Relaxed point defects in KHoO2 (R-3m)

Each is one defect in a periodic cell, named by the atoms that it adds and removes. Nearby atoms may have rearranged, and its site needn't be the most stable one. Unless it was free, the lattice is the bulk crystal's, which may come from another functional.

W in place of one Ho atom (Ho15K16O32W, charge +3), loosely relaxed in HSE06:
64
Lattice="6.8589 -3.96 -6.1884 0 7.92 -6.1884 6.8589 3.96 6.1884" pbc="T T T"
O 6.857 1.972 -10.387
O 8.576 4.949 -10.389
O 5.142 4.951 -10.388
Ho 5.15 2.974 -9.291
Ho 6.86 5.931 -9.292
O 6.859 3.958 -8.158
K 6.854 1.965 -6.224
K 5.131 4.952 -6.223
K 8.583 4.953 -6.22
K 3.395 7.916 -6.191
K 6.859 7.913 -6.188
K 10.318 7.917 -6.185
O 3.471 0.035 -4.228
O 6.858 0.049 -4.191
O 10.24 0.033 -4.23
O 1.768 2.986 -4.23
O 11.951 2.988 -4.226
O 5.437 3.138 -4.153
O 8.275 3.135 -4.157
O 6.854 5.593 -4.153
O 3.473 5.911 -4.191
O 10.245 5.909 -4.188
O 5.148 8.851 -4.229
O 8.565 8.855 -4.224
Ho 5.12 0.947 -3.096
Ho 8.596 0.95 -3.095
Ho 3.38 3.958 -3.094
W 6.86 3.953 -3.097
Ho 10.328 3.952 -3.096
Ho 1.708 6.931 -3.104
Ho 5.12 6.967 -3.096
Ho 8.592 6.965 -3.099
O 5.151 -0.937 -1.966
O 8.568 -0.937 -1.966
O 3.47 2.001 -2.004
O 10.248 1.999 -2.002
O 6.856 2.317 -2.039
O 5.44 4.776 -2.043
O 8.276 4.777 -2.041
O 1.763 4.927 -1.965
O 11.952 4.923 -1.972
O 3.471 7.888 -1.968
O 6.858 7.873 -2.005
O 10.241 7.887 -1.971
K 1.697 2.938 -0.004
K 12.016 2.94 0
K 5.131 2.96 0.028
K 8.584 2.959 0.024
K 3.429 5.938 -0.006
K 10.289 5.937 -0.009
K 6.858 5.953 0.026
K 5.159 8.934 -0.001
K 8.556 8.934 0
K 6.858 11.876 -0.002
O 6.859 3.959 1.957
Ho 3.43 1.98 3.087
Ho 6.851 1.992 3.093
Ho 10.289 1.982 3.088
Ho 5.152 4.938 3.093
Ho 8.561 4.942 3.098
Ho 6.863 7.913 3.089
O 5.137 2.966 4.199
O 8.574 2.963 4.194
O 6.854 5.94 4.197

W in place of one Ho atom (Ho15K16O32W, charge +2, atomic moments summing to 1 μB), loosely relaxed in HSE06:
64
Lattice="6.8589 -3.96 -6.1884 0 7.92 -6.1884 6.8589 3.96 6.1884" pbc="T T T"
O 6.857 1.976 -10.396
O 5.142 4.948 -10.395
O 8.573 4.948 -10.393
O 6.858 3.959 -8.152
K 6.857 1.986 -6.196
K 5.147 4.942 -6.197
K 8.568 4.943 -6.196
K 6.857 7.916 -6.191
O 3.462 0.026 -4.232
O 6.857 0.03 -4.208
O 10.252 0.028 -4.232
O 1.755 2.981 -4.232
O 11.96 2.981 -4.231
O 3.456 5.921 -4.209
O 10.259 5.922 -4.209
O 5.15 8.862 -4.232
O 8.565 8.862 -4.232
O 5.358 3.092 -4.136
O 8.357 3.091 -4.137
O 6.857 5.676 -4.134
Ho 6.857 -1.984 -3.099
Ho 5.133 0.968 -3.1
Ho 8.581 0.968 -3.099
Ho 3.406 3.959 -3.098
W 6.858 3.957 -3.098
Ho 10.308 3.96 -3.097
Ho 1.71 6.927 -3.099
Ho 5.129 6.943 -3.096
Ho 8.585 6.943 -3.096
Ho 12.005 6.928 -3.099
O 6.857 2.239 -2.061
O 5.359 4.821 -2.059
O 8.355 4.821 -2.058
O 5.149 -0.948 -1.961
O 8.565 -0.949 -1.961
O 3.457 1.993 -1.989
O 10.259 1.994 -1.99
O 1.754 4.932 -1.96
O 11.961 4.932 -1.961
O 3.462 7.89 -1.963
O 6.857 7.884 -1.991
O 10.253 7.889 -1.962
K 3.404 -0.002 -0.002
K 10.311 -0.002 -0.003
K 1.702 2.946 -0.002
K 12.013 2.946 -0.003
K 5.147 2.971 0.004
K 8.568 2.971 0.002
K 3.428 5.938 -0.005
K 6.857 5.929 0.002
K 10.287 5.937 -0.004
K 5.155 8.927 -0.002
K 8.559 8.927 -0.002
O 6.858 3.956 1.954
Ho 3.428 1.979 3.09
Ho 6.858 1.983 3.093
Ho 10.287 1.977 3.09
Ho 5.149 4.943 3.093
Ho 8.566 4.944 3.093
Ho 6.858 7.919 3.09
O 5.14 2.964 4.201
O 8.576 2.965 4.201
O 6.857 5.942 4.201
K 6.857 3.957 6.184

W in place of one Ho atom (Ho15K16O32W, charge +1, atomic moments summing to 1.9 μB), relaxed in HSE06:
64
Lattice="6.8589 -3.96 -6.1884 0 7.92 -6.1884 6.8589 3.96 6.1884" pbc="T T T"
O 6.863 1.976 -10.405
O 5.145 4.953 -10.404
O 8.578 4.95 -10.399
Ho 5.148 2.969 -9.286
O 6.864 3.961 -8.154
K 8.559 -1.002 -6.195
K 6.848 2.006 -6.171
K 5.162 4.925 -6.171
K 8.57 4.945 -6.188
K 3.414 7.91 -6.195
K 6.857 7.916 -6.192
O 3.443 0.015 -4.23
O 6.86 0.023 -4.212
O 10.254 0.024 -4.231
O 1.735 2.969 -4.229
O 5.231 3.019 -4.184
O 11.973 2.973 -4.231
O 8.408 3.084 -4.157
O 6.875 5.733 -4.157
O 3.452 5.927 -4.212
O 10.277 5.932 -4.221
O 5.149 8.865 -4.231
O 8.564 8.878 -4.231
Ho 6.855 -1.979 -3.097
Ho 5.134 1 -3.112
Ho 8.569 0.992 -3.098
Ho 3.435 3.943 -3.112
W 6.857 3.957 -3.097
Ho 10.28 3.972 -3.083
Ho 1.715 6.922 -3.096
Ho 5.145 6.922 -3.097
Ho 8.582 6.915 -3.082
Ho 6.861 9.895 -3.098
O 5.151 -0.963 -1.964
O 8.566 -0.95 -1.964
O 3.437 1.983 -1.975
O 10.263 1.989 -1.983
O 6.839 2.181 -2.037
O 5.307 4.83 -2.038
O 1.742 4.94 -1.963
O 8.483 4.896 -2.011
O 11.98 4.944 -1.965
O 3.461 7.891 -1.964
O 6.854 7.892 -1.983
O 10.272 7.9 -1.965
K 10.301 0.004 0
K 5.144 2.968 -0.007
K 8.552 2.989 -0.023
K 12.004 2.963 -0.003
K 3.427 5.937 -0.004
K 6.866 5.908 -0.024
K 10.286 5.937 -0.004
K 5.156 8.915 0.001
K 8.569 8.91 -0.003
O 6.85 3.953 1.959
Ho 3.428 1.978 3.091
Ho 10.287 1.978 3.091
Ho 8.566 4.944 3.092
Ho 5.141 4.951 3.091
Ho 6.857 7.918 3.091
O 5.137 2.964 4.205
O 8.571 2.962 4.21
O 6.852 5.939 4.209
K 6.857 3.957 6.185

W in place of one Ho atom (Ho15K16O32W, atomic moments summing to 2.8 μB), relaxed in HSE06:
64
Lattice="6.8589 -3.96 -6.1884 0 7.92 -6.1884 6.8589 3.96 6.1884" pbc="T T T"
O 6.858 1.976 -10.412
O 5.141 4.948 -10.411
O 8.574 4.947 -10.411
O 6.858 3.958 -8.158
K 6.857 2.013 -6.158
K 5.173 4.929 -6.157
K 8.542 4.929 -6.157
O 3.438 0.011 -4.23
O 6.858 0.009 -4.227
O 10.276 0.011 -4.23
O 1.731 2.969 -4.229
O 5.206 3.003 -4.201
O 8.508 3.003 -4.201
O 11.985 2.969 -4.229
O 3.439 5.931 -4.227
O 6.858 5.865 -4.202
O 10.276 5.931 -4.227
O 5.149 8.891 -4.23
O 8.566 8.891 -4.229
Ho 6.857 -1.977 -3.095
Ho 5.159 1.014 -3.097
Ho 8.556 1.013 -3.097
Ho 3.46 3.958 -3.098
W 6.858 3.957 -3.097
Ho 10.255 3.958 -3.098
Ho 1.718 6.924 -3.094
Ho 5.158 6.9 -3.097
Ho 8.557 6.899 -3.097
Ho 11.997 6.924 -3.094
Ho 6.857 9.893 -3.101
O 5.149 -0.977 -1.965
O 8.566 -0.977 -1.965
O 3.438 1.984 -1.968
O 10.276 1.984 -1.968
O 6.858 2.05 -1.993
O 1.73 4.944 -1.965
O 5.207 4.911 -1.993
O 8.508 4.911 -1.993
O 11.985 4.945 -1.965
O 3.438 7.905 -1.966
O 6.857 7.906 -1.968
O 10.276 7.905 -1.966
K 3.43 -0.003 -0.004
K 6.857 -0.003 -0.004
K 10.284 -0.002 -0.003
K 1.714 2.968 -0.003
K 5.173 2.984 -0.037
K 8.541 2.984 -0.037
K 12 2.969 -0.003
K 3.428 5.937 -0.004
K 6.857 5.902 -0.038
K 10.287 5.937 -0.004
K 5.141 8.904 -0.002
K 8.573 8.904 -0.003
O 6.857 3.957 1.962
Ho 3.428 1.978 3.09
Ho 10.287 1.978 3.09
Ho 5.138 4.949 3.088
Ho 8.576 4.949 3.088
Ho 6.858 7.918 3.09
O 5.141 2.966 4.217
O 8.573 2.966 4.217
O 6.857 5.939 4.216
K 6.857 3.957 6.185

W in place of one Ho atom (Ho15K16O32W, charge -1, atomic moments summing to 1.9 μB), relaxed in HSE06:
64
Lattice="6.8589 -3.96 -6.1884 0 7.92 -6.1884 6.8589 3.96 6.1884" pbc="T T T"
O 6.858 1.976 -10.421
O 5.141 4.949 -10.42
O 8.573 4.948 -10.421
O 6.857 3.958 -8.164
K 6.857 7.917 -6.191
K 6.858 2.06 -6.106
K 5.207 4.907 -6.113
K 8.509 4.906 -6.114
O 3.425 0 -4.231
O 6.857 -0.003 -4.244
O 10.291 0 -4.231
O 1.714 2.961 -4.23
O 5.123 2.955 -4.219
O 8.593 2.954 -4.22
O 12.001 2.961 -4.231
O 3.43 5.937 -4.246
O 6.858 5.928 -4.192
O 10.284 5.937 -4.246
O 5.149 8.906 -4.231
O 8.566 8.905 -4.234
Ho 6.859 -1.977 -3.094
Ho 5.16 1.024 -3.102
Ho 8.555 1.022 -3.103
Ho 11.996 0.994 -3.102
Ho 3.477 3.957 -3.097
W 6.858 3.957 -3.096
Ho 10.239 3.958 -3.098
Ho 1.718 6.922 -3.091
Ho 5.159 6.89 -3.093
Ho 8.555 6.892 -3.092
Ho 11.997 6.921 -3.092
Ho 3.425 9.896 -3.097
Ho 6.859 9.889 -3.1
Ho 10.286 9.896 -3.097
O 5.149 -0.99 -1.963
O 8.565 -0.989 -1.962
O 6.858 1.986 -2.001
O 1.714 4.953 -1.965
O 5.122 4.96 -1.973
O 8.593 4.961 -1.974
O 12 4.954 -1.964
O 3.425 7.913 -1.964
O 6.856 7.916 -1.951
O 10.29 7.913 -1.964
O 3.431 1.978 -1.949
O 10.283 1.978 -1.95
K 5.206 3.008 -0.082
K 8.508 3.008 -0.081
K 6.857 5.854 -0.088
K 3.443 -0.003 -0.003
K 10.273 -0.003 -0.004
K 1.72 2.985 -0.006
K 11.994 2.985 -0.007
K 3.428 5.937 -0.003
K 10.287 5.937 -0.002
K 5.135 8.889 -0.001
K 8.579 8.889 -0.002
O 6.857 3.956 1.97
Ho 8.578 4.953 3.085
Ho 6.856 7.918 3.091
O 5.141 2.965 4.222
O 8.574 2.967 4.224
O 6.858 5.938 4.225
K 6.856 3.957 6.184

W in place of one Ho atom (Ho15K16O32W, charge -2, atomic moments summing to 0.9 μB), relaxed in HSE06:
64
Lattice="6.8589 -3.96 -6.1884 0 7.92 -6.1884 6.8589 3.96 6.1884" pbc="T T T"
O 6.858 1.972 -10.439
O 5.138 4.949 -10.438
O 8.576 4.949 -10.437
O 6.859 3.956 -8.178
K 3.471 7.918 -6.185
K 6.862 2.036 -6.135
K 5.199 4.915 -6.136
K 8.525 4.914 -6.136
O 8.646 2.927 -4.351
O 5.116 2.929 -4.302
O 6.879 5.98 -4.307
O 3.416 -0.002 -4.223
O 6.854 0.005 -4.243
O 10.297 -0.001 -4.218
O 1.711 2.954 -4.224
O 12.006 2.958 -4.219
O 3.445 5.926 -4.246
O 10.281 5.936 -4.245
O 5.153 8.914 -4.221
O 8.567 8.917 -4.223
Ho 6.863 -1.967 -3.096
Ho 1.722 1 -3.098
Ho 11.979 1 -3.105
Ho 5.182 1.058 -3.096
Ho 8.508 1.099 -3.105
Ho 3.549 3.957 -3.089
W 6.857 3.957 -3.098
Ho 10.166 3.957 -3.107
Ho 5.207 6.815 -3.09
Ho 1.737 6.914 -3.091
Ho 8.532 6.856 -3.099
Ho 11.993 6.915 -3.097
Ho 6.851 9.881 -3.099
Ho 10.287 9.897 -3.097
O 5.149 -1.003 -1.972
O 8.561 -1 -1.973
O 3.434 1.979 -1.95
O 1.709 4.957 -1.975
O 12.003 4.962 -1.971
O 3.418 7.915 -1.976
O 6.861 7.908 -1.951
O 10.299 7.915 -1.972
O 6.835 1.935 -1.89
O 10.27 1.989 -1.949
O 8.598 4.985 -1.895
O 5.069 4.987 -1.845
K 5.19 3.001 -0.06
K 8.516 2.999 -0.06
K 6.852 5.877 -0.06
K 6.857 -0.003 -0.003
K 10.244 -0.004 -0.01
K 1.738 3.011 -0.002
K 11.981 3.005 -0.009
K 3.428 5.936 -0.003
K 10.286 5.936 -0.003
K 5.118 8.863 -0.004
K 8.592 8.869 0.002
K 6.858 11.877 -0.003
O 6.857 3.957 1.984
Ho 3.428 1.977 3.092
Ho 6.858 7.917 3.092
O 5.139 2.966 4.244
O 8.577 2.965 4.243
O 6.857 5.942 4.245

W in place of one Ho atom (Ho15K16O32W, charge -3), relaxed in HSE06:
64
Lattice="6.8589 -3.96 -6.1884 0 7.92 -6.1884 6.8589 3.96 6.1884" pbc="T T T"
O 6.859 1.971 -10.457
O 5.138 4.953 -10.456
O 8.581 4.953 -10.455
O 6.859 3.96 -8.201
K 6.86 2.071 -6.12
K 5.222 4.905 -6.12
K 8.498 4.905 -6.12
O 5.048 2.917 -4.365
O 8.669 2.918 -4.364
O 6.86 6.049 -4.37
O 6.859 0.01 -4.264
O 3.436 5.934 -4.266
O 10.283 5.935 -4.266
O 3.409 -0.001 -4.229
O 10.309 -0.001 -4.229
O 1.702 2.952 -4.232
O 12.016 2.953 -4.231
O 5.153 8.927 -4.229
O 8.566 8.927 -4.229
Ho 6.859 -1.953 -3.102
Ho 1.738 1.003 -3.11
Ho 11.981 1.002 -3.111
Ho 5.215 1.116 -3.105
Ho 8.504 1.116 -3.105
Ho 3.566 3.959 -3.106
W 6.859 3.962 -3.108
Ho 10.153 3.959 -3.107
Ho 5.217 6.804 -3.107
Ho 8.502 6.804 -3.108
Ho 1.737 6.917 -3.103
Ho 11.981 6.918 -3.103
Ho 6.859 9.871 -3.111
O 5.153 -1.006 -1.984
O 8.565 -1.006 -1.984
O 1.703 4.966 -1.982
O 12.015 4.967 -1.982
O 3.41 7.919 -1.984
O 10.308 7.919 -1.984
O 3.436 1.984 -1.945
O 10.284 1.985 -1.945
O 6.86 7.91 -1.946
O 6.859 1.873 -1.847
O 5.05 5.001 -1.849
O 8.671 5.002 -1.849
K 5.221 3.015 -0.093
K 8.497 3.015 -0.094
K 6.859 5.848 -0.094
K 3.493 -0.001 -0.012
K 6.859 0.001 -0.013
K 10.225 -0.001 -0.012
K 1.747 3.025 -0.012
K 11.973 3.025 -0.011
K 3.43 5.94 -0.013
K 10.289 5.94 -0.013
K 5.114 8.854 -0.013
K 8.605 8.855 -0.012
O 6.86 3.959 1.989
Ho 3.431 1.98 3.083
Ho 10.289 1.979 3.083
Ho 6.86 7.92 3.082
O 5.14 2.967 4.243
O 8.58 2.966 4.242
O 6.859 5.947 4.244
K 6.86 3.96 6.176
